Relaxed point defects in Zn3Cd2Se3S2 (Cmc21)

Each is one defect in a periodic cell, named by the atoms that it adds and removes. Nearby atoms may have rearranged, and its site needn't be the most stable one. Unless it was free, the lattice is the bulk crystal's, which may come from another functional.

One interstitial Cd atom (Cd13S12Se18Zn18, charge +1, atomic moments summing to 0.6 μB), relaxed in r2SCAN:
61
Lattice="0 7.0286 -6.6466 -10.1528 3.5143 0 0 7.0286 13.2932" pbc="T T T"
Se -1.932 5.943 -4.194
Se -8.208 9.442 -4.185
S -3.947 9.28 -3.971
Zn -10.15 8.24 -3.336
Zn -1.966 8.242 -3.341
Cd -6.101 8.205 -3.192
Se -10.141 8.148 -0.876
Se -1.95 8.123 -0.892
Se -8.206 11.632 -0.887
Se -8.089 4.692 -0.809
S -3.931 4.825 -0.693
S -6.194 8.352 -0.676
Zn 0 9.324 -0.069
Zn 0 2.361 0.024
Zn -1.95 5.838 -0.016
Zn -8.18 9.35 -0.005
Cd -4.019 9.42 0.097
Cd -4.182 2.477 0.183
Cd -5.982 6.008 0.19
Se -1.939 5.909 2.434
Se -0.003 9.347 2.406
Se -8.204 9.418 2.444
Se -10.143 5.91 2.466
S -3.944 9.244 2.627
S -6.212 12.769 2.627
S -6.188 5.739 2.681
Zn -0.002 11.597 3.187
Zn -8.172 4.711 3.312
Zn -10.151 8.223 3.301
Zn -1.988 8.19 3.293
Zn -8.166 11.707 3.286
Cd -4.022 4.66 3.445
Cd -6.102 8.156 3.415
Cd -4.076 11.641 3.403
Se -1.957 8.12 5.747
Se -8.192 11.627 5.741
Se -0.002 4.616 5.764
Se -0.011 11.585 5.805
S -6.194 8.283 5.942
S -3.958 11.817 5.935
S -6.228 15.334 5.942
S -3.962 4.792 5.963
Zn -1.983 5.817 6.56
Zn -8.168 9.32 6.551
Zn -10.149 12.75 6.638
Cd -6.122 5.879 6.736
Cd -4.056 9.403 6.697
Zn -2.027 12.846 6.67
Cd -6.109 12.919 6.705
Zn -8.162 16.362 6.678
Se -1.996 5.897 9.031
Se -8.169 9.42 9.024
Se -0.004 9.439 9.087
S -4.011 9.317 9.245
S -6.144 12.839 9.248
Zn -2.107 8.275 9.888
Zn -8.049 11.803 9.889
Cd -6.11 8.132 10.062
Cd -4.02 11.711 10.08
Cd -10.15 10.512 11.069
Se -2.065 8.203 12.484

One interstitial Zn atom (Cd12S12Se18Zn19, charge +2), relaxed in r2SCAN:
61
Lattice="0 7.0286 -6.6466 -10.1528 3.5143 0 0 7.0286 13.2932" pbc="T T T"
Se -1.967 5.936 -4.175
Se -8.177 9.433 -4.162
S -3.955 9.258 -3.958
Zn -1.977 8.245 -3.305
Zn 0.001 4.95 -3.214
Cd -6.089 8.166 -3.141
Se -1.943 8.115 -0.85
Se -8.218 11.628 -0.853
Se -8.206 4.618 -0.798
Se 0 4.628 -0.817
S -3.95 4.792 -0.623
S -6.212 8.294 -0.624
Zn -10.149 5.836 0.04
Zn -1.977 5.834 0.031
Zn -8.173 9.344 0.029
Zn -0.004 9.305 0.009
Cd -4.04 9.359 0.12
Cd -4.071 2.399 0.175
Cd -6.097 5.897 0.166
Se -10.151 5.909 2.494
Se -1.944 5.915 2.489
Se -8.197 9.431 2.49
Se 0 9.397 2.485
S -6.202 5.737 2.69
S -3.917 9.252 2.67
S -6.227 12.798 2.654
Zn -8.177 4.715 3.339
Zn -10.149 8.221 3.316
Zn -1.959 8.19 3.334
Zn -8.186 11.714 3.323
Cd -4.045 4.639 3.445
Cd -6.092 8.142 3.417
Zn -0.002 11.634 3.394
Cd -4.186 11.584 3.488
Se -10.147 8.124 5.813
Se -1.922 8.111 5.829
Se -8.214 11.628 5.819
Se -0.006 11.715 5.824
S -3.986 4.751 5.993
S -6.15 8.282 5.97
S -3.947 11.831 5.978
S -6.219 15.331 6.002
Zn -2.035 5.749 6.569
Zn -8.112 9.267 6.562
Zn -10.146 12.958 6.573
Cd -6.136 5.865 6.745
Zn -1.998 12.889 6.671
Zn -8.169 16.385 6.688
Cd -4.032 9.422 6.769
Cd -6.104 12.924 6.801
Zn -0.003 7.147 8.156
Se -1.932 5.937 9.118
Se -8.228 9.441 9.114
Se -0.002 9.412 9.138
S -3.957 9.311 9.304
S -6.188 12.791 9.325
Zn -2.056 8.287 10.095
Zn -8.091 11.791 10.101
Cd -5.977 8.102 10.169
Cd -4.04 11.711 10.161
Se -1.961 8.154 12.493

S in place of one Cd atom (Cd11S13Se18Zn18, charge +2), loosely relaxed in r2SCAN:
60
Lattice="0 7.0286 -6.6466 -10.1528 3.5143 0 0 7.0286 13.2932" pbc="T T T"
Se -1.978 5.907 -4.156
Se -8.229 9.383 -4.187
S -3.958 9.236 -3.98
Zn -8.365 11.63 -3.371
Zn -0.048 4.673 -3.32
Zn -1.977 8.194 -3.317
Cd -6.12 8.171 -3.143
Se -8.188 11.688 -0.951
Se -1.975 8.161 -0.868
Se -8.184 4.594 -0.812
Se -0.082 4.656 -0.847
S -6.246 8.398 -0.648
S -4.103 4.776 -0.496
Zn 0.001 2.368 0.032
Zn -8.237 9.399 -0.037
Zn 0 9.357 -0.011
Cd -4.037 2.195 0.147
Zn -1.967 5.935 0.069
Cd -4.063 9.465 0.107
S -5.988 5.744 0.221
S -6.146 5.652 2.276
Se -8.232 9.449 2.423
Se -0.036 2.436 2.472
Se -1.91 5.981 2.485
Se -10.134 12.952 2.453
S -3.908 9.288 2.63
S -6.202 12.757 2.637
Zn -8.179 11.749 3.329
Zn -10.151 15.261 3.311
Cd -3.867 4.58 3.44
Zn -10.134 8.253 3.367
Cd -6.086 8.341 3.394
Zn -1.944 8.282 3.364
Cd -4.027 11.703 3.449
Se -0.004 4.639 5.81
Se -1.942 8.161 5.802
Se -8.209 11.639 5.78
Se -0.004 11.663 5.792
S -3.964 4.836 5.925
S -6.208 8.295 5.917
S -3.947 11.812 5.985
S -6.203 15.298 5.964
Zn -1.977 5.858 6.635
Zn -8.174 9.349 6.645
Zn -1.982 12.834 6.663
Zn -10.139 12.858 6.658
Zn -8.172 16.291 6.657
Cd -6.109 5.911 6.769
Cd -4.055 9.399 6.779
Cd -6.111 12.879 6.758
Se -1.942 5.927 9.09
Se -8.191 9.44 9.118
Se -10.139 12.922 9.139
S -3.949 9.281 9.338
S -6.205 12.817 9.318
Zn -1.972 8.21 9.948
Zn -8.143 11.74 9.939
Cd -6.103 8.133 10.067
Cd -4.098 11.681 10.079
Se -1.879 8.119 12.427

S in place of one Cd atom (Cd11S13Se18Zn18, charge +1, atomic moments summing to 0.7 μB), relaxed in r2SCAN:
60
Lattice="0 7.0286 -6.6466 -10.1528 3.5143 0 0 7.0286 13.2932" pbc="T T T"
Se -1.987 5.9 -4.153
Se -8.235 9.397 -4.233
S -3.943 9.225 -3.97
Zn -0.023 4.693 -3.326
Zn -1.958 8.194 -3.311
Cd -6.139 8.185 -3.166
Se -8.202 11.703 -0.955
Se -8.248 4.618 -0.877
Se -0.063 4.651 -0.855
Se -1.974 8.163 -0.857
S -6.266 8.429 -0.701
S -4.019 4.751 -0.407
Zn -8.22 9.404 -0.052
Zn -10.152 5.85 -0.004
Zn -0.001 9.367 -0.021
Zn -1.916 5.933 0.079
Cd -4.107 9.43 0.093
Cd -4.103 2.168 0.165
S -5.679 5.8 0.371
Se -8.191 9.436 2.422
Se -10.134 12.947 2.448
Se -0.005 2.408 2.458
S -6.053 5.629 2.477
Se -1.88 5.971 2.501
S -3.912 9.282 2.626
S -6.204 12.77 2.636
Zn -8.249 4.626 3.241
Zn -10.099 8.229 3.339
Zn -8.174 11.734 3.317
Zn -0.003 11.746 3.303
Cd -6.062 8.207 3.36
Zn -1.947 8.275 3.353
Cd -4.041 11.689 3.445
Cd -3.844 4.571 3.482
Se -0.01 4.646 5.793
Se -1.966 8.162 5.8
Se -8.23 11.634 5.767
Se -0.036 11.656 5.778
S -6.21 8.293 5.903
S -3.949 4.824 5.97
S -3.984 11.824 5.988
S -6.264 15.305 5.957
Zn -1.976 5.861 6.644
Zn -8.177 9.339 6.627
Zn -0.005 9.349 6.64
Zn -8.229 16.387 6.6
Zn -2.003 12.839 6.654
Cd -6.114 5.903 6.757
Cd -4.078 9.407 6.777
Cd -6.156 12.894 6.765
Se -1.953 5.937 9.1
Se -8.21 9.443 9.089
Se -0.018 9.427 9.111
S -3.969 9.288 9.342
S -6.245 12.812 9.316
Zn -1.98 8.225 9.965
Zn -8.206 11.736 9.971
Cd -6.133 8.146 10.07
Cd -4.132 11.699 10.053
Se -1.945 8.128 12.437

S in place of one Zn atom (Cd12S13Se18Zn17, charge +2), loosely relaxed in r2SCAN:
60
Lattice="0 7.0286 -6.6466 -10.1528 3.5143 0 0 7.0286 13.2932" pbc="T T T"
Se -1.961 5.929 -4.177
Se -8.194 9.439 -4.178
S -3.945 9.269 -3.977
Zn -0.002 4.734 -3.372
Zn -2.022 8.2 -3.281
Cd -6.096 8.156 -3.2
Se -8.268 4.575 -0.901
Se -0.006 4.758 -0.904
Se -1.947 8.127 -0.846
Se -8.205 11.643 -0.843
S -3.991 4.796 -0.68
S -6.204 8.301 -0.675
S -10.15 5.699 -0.083
Zn -2.043 5.853 0.034
Zn -8.118 9.372 0.049
Zn -10.15 12.861 0.015
Cd -4.045 9.412 0.138
Cd -4.06 2.439 0.176
Cd -6.097 5.95 0.177
Se -1.961 5.93 2.464
Se -8.188 9.432 2.478
Se -10.147 12.935 2.47
Se 0 2.382 2.622
S -6.197 5.749 2.672
S -3.948 9.262 2.661
S -6.204 12.77 2.659
Zn -0.001 4.788 3.331
Zn -1.971 8.24 3.315
Zn -8.174 11.739 3.322
Zn -10.15 15.241 3.29
Zn -8.121 4.687 3.368
Cd -4.052 11.666 3.427
Cd -4.034 4.656 3.473
Cd -6.089 8.166 3.474
Se -0.002 4.623 5.792
Se -1.964 8.134 5.774
Se -8.189 11.639 5.781
Se -10.128 15.146 5.771
S -3.949 4.781 5.992
S -6.191 8.307 5.999
S -3.931 11.874 5.972
S -6.165 15.365 5.965
Zn -1.983 5.84 6.624
Zn -8.174 9.337 6.622
Zn -0.002 9.304 6.584
Zn -1.926 12.728 6.705
Zn -8.175 16.235 6.706
Cd -6.094 5.896 6.773
Cd -4.045 9.433 6.751
Cd -6.115 12.929 6.762
Se -1.942 5.911 9.099
Se -8.204 9.419 9.1
Se -10.146 12.979 9.071
S -3.941 9.264 9.31
S -6.214 12.779 9.315
Zn -1.947 8.227 9.777
Zn -8.203 11.73 9.797
Cd -6.102 8.139 10.061
Cd -4.06 11.662 10.077
Se -1.872 8.104 12.394

S in place of one Zn atom (Cd12S13Se18Zn17, charge +1, atomic moments summing to 0.7 μB), relaxed in r2SCAN:
60
Lattice="0 7.0286 -6.6466 -10.1528 3.5143 0 0 7.0286 13.2932" pbc="T T T"
Se -1.943 5.974 -4.179
Se -8.196 9.468 -4.182
S -3.939 9.273 -3.979
Zn -10.15 8.306 -3.294
Zn -1.96 8.27 -3.27
Cd -6.107 8.184 -3.2
Se -8.216 4.454 -0.985
Se -0.023 4.791 -0.871
Se -1.983 8.167 -0.828
Se -8.194 11.67 -0.831
S -3.984 4.809 -0.669
S -6.242 8.305 -0.669
S -10.137 5.393 -0.179
Zn -1.999 5.88 0.025
Zn -8.191 9.385 0.032
Zn -0.004 9.353 0.001
Cd -4.087 9.423 0.135
Cd -4.007 2.438 0.17
Cd -6.124 5.94 0.158
Se -1.962 5.946 2.473
Se -8.2 9.453 2.481
Se -10.15 12.941 2.471
S -6.214 5.745 2.66
Se -10.149 5.973 2.652
S -3.956 9.267 2.666
S -6.203 12.788 2.671
Zn -1.974 8.24 3.319
Zn -8.178 11.744 3.326
Zn -10.15 15.243 3.298
Zn -8.185 4.737 3.373
Zn -0.004 4.787 3.362
Cd -6.111 8.163 3.445
Cd -4.053 11.67 3.429
Cd -4.041 4.665 3.453
Se -0.001 4.647 5.823
Se -1.953 8.132 5.784
Se -8.181 11.643 5.789
Se -10.125 15.125 5.78
S -3.963 4.796 5.983
S -6.203 8.309 5.979
S -3.938 11.818 5.973
S -6.125 15.337 5.981
Zn -1.985 5.832 6.623
Zn -8.175 9.341 6.632
Zn -10.144 12.814 6.626
Cd -4.053 9.396 6.749
Zn -1.942 12.7 6.71
Zn -8.154 16.214 6.705
Cd -6.103 5.907 6.78
Cd -6.094 12.909 6.767
Se -1.944 5.906 9.087
Se -8.197 9.413 9.094
Se -10.14 13.004 9.102
S -3.937 9.287 9.302
S -6.192 12.795 9.312
Zn -1.945 8.226 9.776
Zn -8.184 11.735 9.783
Cd -6.088 8.159 10.076
Cd -4.019 11.698 10.082
Se -1.908 7.979 12.314

Se in place of one Cd atom (Cd11S12Se19Zn18, charge +2), relaxed in r2SCAN:
60
Lattice="0 7.0286 -6.6466 -10.1528 3.5143 0 0 7.0286 13.2932" pbc="T T T"
Se -1.95 5.929 -4.176
Se -8.212 9.42 -4.169
S -3.952 9.276 -3.98
Zn -0.021 4.692 -3.338
Cd -6.098 8.151 -3.257
Zn -1.982 8.211 -3.316
Se -0.062 4.641 -0.86
Se -1.951 8.139 -0.867
Se -8.172 11.634 -0.903
Se -8.164 4.663 -0.819
S -6.24 8.247 -0.651
S -4.008 4.782 -0.648
Zn -1.975 5.894 0.046
Zn -8.267 9.361 0.016
Zn -10.141 12.86 0.003
Cd -4.023 2.27 0.135
Zn -0.052 2.383 0.063
Se -6.086 5.887 0.124
Cd -3.995 9.44 0.142
Se -8.225 9.443 2.448
Se -0.024 2.421 2.495
S -6.24 5.743 2.543
Se -1.94 5.956 2.472
Se -10.143 12.946 2.463
S -3.949 9.269 2.65
S -6.205 12.765 2.666
Zn -8.265 4.67 3.306
Zn -1.962 8.263 3.341
Zn -8.183 11.748 3.334
Zn 0 11.742 3.312
Cd -3.979 4.649 3.437
Zn 0.001 4.735 3.359
Cd -6.111 8.251 3.444
Cd -4.034 11.689 3.448
Se -0.001 4.625 5.808
Se -1.943 8.141 5.786
Se -8.218 11.637 5.785
Se -10.134 15.2 5.795
S -3.975 4.797 5.951
S -6.21 8.289 5.962
S -3.932 11.81 5.984
S -6.185 15.321 5.972
Zn -1.978 5.84 6.637
Zn -8.179 9.345 6.649
Zn -10.151 12.865 6.641
Zn -1.972 12.848 6.655
Cd -6.106 12.884 6.718
Zn -8.146 16.291 6.686
Cd -6.11 5.903 6.798
Cd -4.047 9.392 6.76
Se -1.946 5.916 9.094
Se -8.197 9.441 9.124
Se -0.002 9.424 9.125
S -3.948 9.255 9.31
S -6.194 12.787 9.285
Zn -1.975 8.202 9.944
Zn -8.159 11.751 9.88
Cd -4.051 11.661 10.005
Cd -6.105 8.146 10.072
Se -1.89 8.125 12.421

Se in place of one Zn atom (Cd12S12Se19Zn17, charge +2), relaxed in r2SCAN:
60
Lattice="0 7.0286 -6.6466 -10.1528 3.5143 0 0 7.0286 13.2932" pbc="T T T"
Se -1.956 5.919 -4.186
Se -8.191 9.43 -4.185
S -3.943 9.279 -3.984
Zn -10.151 8.224 -3.413
Zn -2.045 8.177 -3.288
Cd -6.087 8.153 -3.208
Se -8.143 4.545 -0.917
Se -1.94 8.132 -0.856
Se -10.144 8.29 -0.903
Se -8.207 11.653 -0.859
S -3.955 4.787 -0.689
S -6.196 8.304 -0.68
Se -10.148 5.801 -0.02
Zn -2.048 5.876 0.047
Zn -10.15 12.866 0.02
Zn -8.088 9.399 0.055
Cd -4.039 9.42 0.133
Cd -4.103 2.424 0.164
Cd -6.047 5.946 0.165
Se -1.957 5.936 2.469
Se -8.187 9.434 2.479
Se -10.148 12.939 2.47
Se -0.002 2.396 2.627
S -6.193 5.754 2.665
S -3.946 9.262 2.655
S -6.207 12.771 2.658
Zn -1.969 8.249 3.322
Zn -8.177 11.746 3.324
Zn 0.001 11.731 3.3
Zn -8.101 4.669 3.356
Zn -0.001 4.818 3.361
Cd -4.054 11.667 3.425
Cd -4.033 4.66 3.478
Cd -6.084 8.17 3.476
Se -0.002 4.626 5.803
Se -1.953 8.137 5.778
Se -8.198 11.636 5.778
Se -10.146 15.151 5.78
S -3.947 4.789 5.993
S -6.207 8.304 5.996
S -3.955 11.836 5.968
S -6.183 15.334 5.958
Zn -1.979 5.846 6.632
Zn -8.178 9.343 6.64
Zn -10.147 12.826 6.607
Cd -4.051 9.408 6.745
Zn -1.965 12.734 6.682
Zn -8.178 16.238 6.683
Cd -6.095 5.898 6.775
Cd -6.12 12.91 6.752
Se -1.944 5.904 9.098
Se -8.205 9.421 9.107
Se -0.002 9.432 9.097
S -3.951 9.265 9.295
S -6.199 12.786 9.3
Zn -1.977 8.209 9.827
Zn -8.177 11.73 9.824
Cd -6.102 8.142 10.057
Cd -4.057 11.659 10.064
Se -2.003 8.065 12.379

Cd in place of one S atom (Cd13S11Se18Zn18, charge +2), relaxed in r2SCAN:
60
Lattice="0 7.0286 -6.6466 -10.1528 3.5143 0 0 7.0286 13.2932" pbc="T T T"
Se -1.933 5.919 -4.2
Se -8.21 9.414 -4.217
S -3.987 9.266 -4.034
Zn -0.02 4.655 -3.339
Zn -2.039 8.192 -3.344
Cd -6.117 8.173 -3.187
Zn -8.773 11.449 -3.135
Se -10.139 8.137 -0.865
Se -1.932 8.142 -0.89
Se -8.237 4.602 -0.846
Se -8.203 11.651 -0.836
S -3.889 4.751 -0.677
S -6.18 8.348 -0.642
Cd -6.058 5.884 -0.353
Zn -0.034 2.313 -0.033
Zn -1.945 5.848 -0.042
Zn -8.19 9.325 -0.005
Zn -0.016 9.373 0.03
Cd -4.051 2.32 0.056
Cd -3.996 9.418 0.121
Se -0.076 2.452 2.448
Se -1.876 5.994 2.417
Se -8.217 9.437 2.447
Se -10.133 12.958 2.473
S -3.867 9.316 2.643
S -6.202 12.754 2.642
Cd -6.351 5.677 2.694
Zn -8.183 11.76 3.339
Zn -10.145 15.265 3.331
Zn -10.138 8.263 3.385
Zn -1.92 8.264 3.372
Cd -3.66 4.523 3.521
Cd -6.042 8.582 3.543
Cd -4.01 11.748 3.464
Se -1.948 8.133 5.794
Se -10.148 8.153 5.817
Se -8.198 11.641 5.785
Se -0.014 11.646 5.792
S -3.943 4.804 5.971
S -6.203 8.314 6.002
S -3.964 11.818 5.993
S -6.217 15.307 5.982
Zn -1.981 12.847 6.63
Zn -10.148 12.853 6.636
Zn -8.191 16.336 6.59
Zn -1.959 5.855 6.665
Zn -8.188 9.368 6.681
Cd -6.078 5.92 6.781
Cd -4.019 9.418 6.793
Cd -6.117 12.904 6.797
Se -1.923 5.933 9.103
Se -8.196 9.43 9.123
Se -10.146 12.92 9.103
S -3.955 9.238 9.314
S -6.197 12.789 9.356
Zn -1.969 8.223 9.956
Cd -4.018 11.644 10.043
Zn -8.182 11.723 9.955
Cd -6.113 8.138 10.09
Se -1.943 8.112 12.414

Cd in place of one S atom (Cd13S11Se18Zn18, charge +4), relaxed in r2SCAN:
60
Lattice="0 7.0286 -6.6466 -10.1528 3.5143 0 0 7.0286 13.2932" pbc="T T T"
Se -1.948 5.893 -4.266
Se -8.238 9.37 -4.301
S -4.04 9.246 -4.076
Zn -0.024 4.646 -3.397
Zn -2.088 8.173 -3.419
Zn -8.83 11.407 -3.314
Cd -6.167 8.18 -3.226
Se -2.047 8.123 -0.955
Se -8.436 11.492 -0.966
Se -8.314 4.578 -0.902
Se -0.063 4.59 -0.934
S -3.943 4.726 -0.744
S -6.228 8.31 -0.685
Cd -6.126 5.841 -0.555
Zn -0.082 2.311 -0.084
Zn -2.003 5.831 -0.109
Zn -8.25 9.202 -0.063
Cd -4.106 2.328 0.03
Zn -0.138 9.305 -0.034
Cd -4.083 9.384 0.093
Se -0.136 2.434 2.372
Se -1.905 5.973 2.364
Se -8.22 9.411 2.387
Se -0.032 9.398 2.41
S -6.167 12.781 2.474
S -3.908 9.26 2.613
Zn -8.237 11.714 3.242
Zn -10.151 8.226 3.279
Zn -1.966 8.204 3.339
Zn -10.067 15.159 3.317
Cd -4.005 11.635 3.445
Cd -3.543 4.414 3.537
Cd -6.087 8.676 3.583
Se -10.067 8.068 5.718
Se -8.211 11.602 5.685
Se -0.059 11.611 5.733
Se -1.995 8.1 5.783
S -4.025 11.994 5.913
S -3.975 4.831 5.977
S -6.14 8.248 6.03
S -6.27 15.312 5.951
Cd -6.405 5.72 6.474
Zn -1.797 5.752 6.545
Zn -8.25 16.333 6.54
Zn -8.163 9.342 6.622
Zn -10.148 12.823 6.581
Zn -1.972 12.881 6.583
Cd -3.988 9.681 6.65
Cd -6.236 12.94 6.797
Cd -4.117 6.964 7.85
Se -1.911 5.922 9.049
Se -8.261 9.443 9.049
Se -0.014 9.403 9.029
S -3.988 9.189 9.221
S -6.244 12.766 9.33
Zn -8.242 11.726 9.938
Zn -1.915 8.26 9.976
Cd -4.038 11.705 9.997
Cd -6.256 8.171 10.117
Se -1.998 8.122 12.378

Cd in place of one S atom (Cd13S11Se18Zn18, charge -2), relaxed in r2SCAN:
60
Lattice="0 7.0286 -6.6466 -10.1528 3.5143 0 0 7.0286 13.2932" pbc="T T T"
Se -1.985 5.962 -4.211
Se -8.284 9.45 -4.216
S -4.152 9.429 -3.974
Zn -0.042 4.722 -3.336
Zn -2.271 8.28 -3.329
Zn -8.544 11.721 -3.297
Cd -6.192 8.209 -3.129
Se -10.089 8.09 -0.88
Se -1.968 8.111 -0.888
Se -8.141 4.648 -0.827
S -3.79 4.703 -0.824
Se -8.248 11.492 -0.807
S -6.194 8.094 -0.618
Zn 0.001 2.262 -0.016
Zn -1.896 5.8 -0.039
Zn -10.146 12.821 -0.04
Cd -4.068 2.376 0.144
Zn -8.108 9.22 0.101
Cd -4.123 9.378 0.058
Cd -5.847 5.612 0.518
Se -0.35 2.393 2.412
Se -1.788 5.961 2.401
Se -9.991 12.964 2.434
Se -7.986 9.256 2.537
S -3.728 9.432 2.574
S -6.174 12.74 2.61
Cd -4.371 5.144 2.937
Cd -6.975 6.548 2.913
Zn -1.823 8.27 3.173
Zn -10.056 8.195 3.26
Zn -8.092 11.593 3.26
Zn -0.009 11.744 3.316
Cd -3.999 11.751 3.432
Cd -4.897 7.704 4.135
Se -1.969 8.102 5.708
Se -8.227 11.631 5.745
S -3.98 4.7 5.795
Se -10.145 8.124 5.769
Se -0.02 11.641 5.786
S -6.223 15.322 5.912
S -3.962 11.837 5.979
S -6.189 8.37 6.361
Zn -2.062 5.74 6.535
Cd -6.1 5.829 6.648
Zn -0.025 9.314 6.609
Zn -1.976 12.866 6.642
Zn -8.187 16.403 6.603
Zn -8.232 9.367 6.685
Cd -6.152 12.928 6.746
Cd -3.967 9.456 6.848
Se -1.913 5.949 9.026
Se -0.016 9.437 9.083
Se -8.251 9.5 9.157
S -6.245 12.823 9.275
S -3.927 9.256 9.353
Cd -6.14 8.138 9.982
Zn -1.947 8.212 9.966
Cd -4.082 11.702 10.001
Zn -8.197 11.781 10.038
Se -1.966 8.104 12.408

Cd in place of one S atom (Cd13S11Se18Zn18, charge -4), relaxed in r2SCAN:
60
Lattice="0 7.0286 -6.6466 -10.1528 3.5143 0 0 7.0286 13.2932" pbc="T T T"
Se -1.916 5.784 -4.206
Se -8.428 9.288 -4.171
S -3.792 9.056 -3.872
Cd -6.124 8.313 -3.354
Zn -0.063 4.489 -3.271
Zn -1.911 8.011 -3.223
Zn -8.41 11.684 -3.174
Se -8.22 4.672 -0.874
S -3.893 4.993 -0.854
S -6.244 8.619 -0.858
Se -10.133 8.076 -0.8
Se -1.907 8.148 -0.764
Se -8.341 11.648 -0.673
Zn -0.092 2.211 0.014
Zn -1.934 5.82 0.013
Zn -8.227 9.377 0.119
Cd -4.041 9.432 0.121
Zn -0.022 9.412 0.137
Cd -6.048 6.3 0.167
Cd -4.948 3.292 0.78
Se -0.145 2.387 2.5
Cd -6.213 5.042 2.483
Se -1.731 5.946 2.472
Se -8.035 9.378 2.556
S -6.182 12.8 2.553
Se -10.07 12.955 2.588
S -3.81 9.345 2.663
Cd -5.818 7.701 2.779
Zn -1.913 8.225 3.328
Zn -8.023 11.71 3.34
Zn -10 8.192 3.352
Cd -4.131 11.713 3.449
Zn -10.106 15.272 3.369
Cd -3.79 4.587 3.543
Cd -6.051 5.883 5.133
Se -1.937 8.142 5.805
S -6.18 8.366 5.811
Se -8.183 11.673 5.831
Se -0.034 11.683 5.823
Se -10.096 8.185 5.852
S -3.96 11.815 6.02
S -6.205 15.445 6.039
S -3.82 4.805 6.162
Zn -8.053 9.309 6.65
Zn -0.002 9.355 6.648
Zn -2.004 12.97 6.618
Zn -1.906 5.862 6.741
Cd -4.118 9.34 6.748
Zn -8.228 16.433 6.672
Cd -6.089 13.017 6.778
Se -0.068 9.27 9.119
Se -8.146 9.407 9.125
Se -1.919 5.913 9.203
S -3.955 9.224 9.29
S -6.26 12.816 9.309
Zn -8.199 11.693 10
Cd -4.091 11.654 9.995
Zn -2.02 8.168 10.144
Cd -6.073 8.07 10.151
Se -2.168 8.24 12.551

Cd in place of one S atom (Cd13S11Se18Zn18, charge +3, atomic moments summing to 0.6 μB), relaxed in r2SCAN:
60
Lattice="0 7.0286 -6.6466 -10.1528 3.5143 0 0 7.0286 13.2932" pbc="T T T"
Se -1.935 5.889 -4.27
Se -8.243 9.396 -4.285
S -4.024 9.177 -4.131
Zn -0.024 4.637 -3.402
Zn -2.059 8.159 -3.428
Zn -8.815 11.433 -3.265
Cd -6.167 8.192 -3.234
Se -2.008 8.098 -0.968
Se -8.314 4.569 -0.907
Se -0.054 4.588 -0.941
Se -8.36 11.558 -0.938
S -3.952 4.749 -0.683
S -6.234 8.319 -0.694
Cd -6.142 5.857 -0.556
Zn -0.077 2.308 -0.084
Zn -1.983 5.826 -0.092
Zn -8.257 9.247 -0.085
Cd -4.107 2.312 -0.023
Zn -0.118 9.31 -0.021
Cd -4.055 9.369 0.053
Se -0.121 2.437 2.374
Se -1.906 5.977 2.363
Se -8.275 9.412 2.355
Se -0.037 9.393 2.421
S -3.903 9.28 2.578
S -6.263 12.705 2.563
Zn -0.008 4.715 3.299
Zn -1.978 8.22 3.342
Zn -8.261 11.7 3.285
Zn -10.045 15.162 3.326
Cd -4.01 11.671 3.417
Cd -3.528 4.349 3.467
Cd -6.106 8.736 3.511
Se -10.139 8.08 5.733
Se -8.243 11.615 5.724
Se -1.993 8.125 5.769
Se -0.044 11.617 5.752
S -3.968 4.749 5.87
S -6.24 8.313 5.933
S -4.015 11.935 5.916
S -6.274 15.292 5.937
Cd -6.292 5.794 6.545
Zn -1.901 5.766 6.545
Zn -8.225 9.347 6.609
Zn -0.015 9.317 6.587
Zn -1.982 12.856 6.578
Zn -8.237 16.328 6.552
Cd -4.067 9.6 6.677
Cd -6.212 12.912 6.784
Cd -4.103 6.984 7.925
Se -8.217 9.423 9.049
Se -0.007 9.396 9.036
Se -1.843 5.892 9.075
S -3.963 9.3 9.305
S -6.245 12.78 9.332
Zn -8.232 11.705 9.921
Zn -1.927 8.25 9.96
Cd -6.195 8.128 10.083
Cd -4.03 11.748 10.053
Se -1.985 8.105 12.375

Cd in place of one S atom (Cd13S11Se18Zn18, charge -1, atomic moments summing to 0.5 μB), relaxed in r2SCAN:
60
Lattice="0 7.0286 -6.6466 -10.1528 3.5143 0 0 7.0286 13.2932" pbc="T T T"
Se -2.012 6.01 -4.19
Se -8.36 9.4 -4.248
S -4.078 9.591 -3.962
Zn -0.097 4.696 -3.324
Cd -6.159 8.303 -3.31
Zn -2.21 8.348 -3.333
Zn -8.562 11.613 -3.212
Se -8.29 4.596 -0.976
Se -10.118 8.115 -0.858
Se -1.956 8.135 -0.885
S -3.871 4.798 -0.778
S -6.211 8.362 -0.799
Se -8.262 11.554 -0.764
Cd -6.085 5.9 -0.11
Zn -0.025 2.293 -0.003
Zn -1.922 5.829 -0.033
Zn -0.009 9.345 0.013
Cd -4.093 2.453 0.14
Zn -8.152 9.263 0.145
Cd -4.079 9.315 0.137
Se -1.732 5.962 2.41
Se -0.217 2.412 2.453
Cd -6.591 5.796 2.477
Se -9.998 12.932 2.474
Se -7.874 9.193 2.57
S -3.761 9.376 2.642
S -6.184 12.753 2.678
Zn -9.977 8.225 3.293
Zn -1.831 8.254 3.254
Zn -8.086 11.533 3.284
Zn -10.114 15.245 3.324
Cd -4.022 5.108 3.531
Cd -4.006 11.733 3.453
Cd -5.183 7.669 3.867
Se -1.975 8.097 5.746
Se -0.001 4.62 5.787
Se -8.229 11.626 5.766
Se -0.05 11.642 5.784
S -3.967 11.815 6.001
S -6.234 15.349 5.976
S -3.921 4.708 6.096
S -6.191 8.294 6.137
Zn -8.201 9.336 6.638
Zn -0.045 9.321 6.6
Zn -8.233 16.396 6.585
Zn -1.979 5.806 6.667
Cd -6.146 12.923 6.747
Zn -2 12.885 6.651
Cd -6.11 5.824 6.762
Cd -4.022 9.408 6.818
Se -1.892 5.939 9.121
Se -0.077 9.438 9.067
Se -8.205 9.462 9.09
S -3.96 9.257 9.34
S -6.248 12.855 9.289
Zn -8.243 11.774 9.901
Zn -1.983 8.217 9.999
Cd -4.084 11.699 10.005
Cd -6.138 8.144 10.07
Se -2.013 8.15 12.445
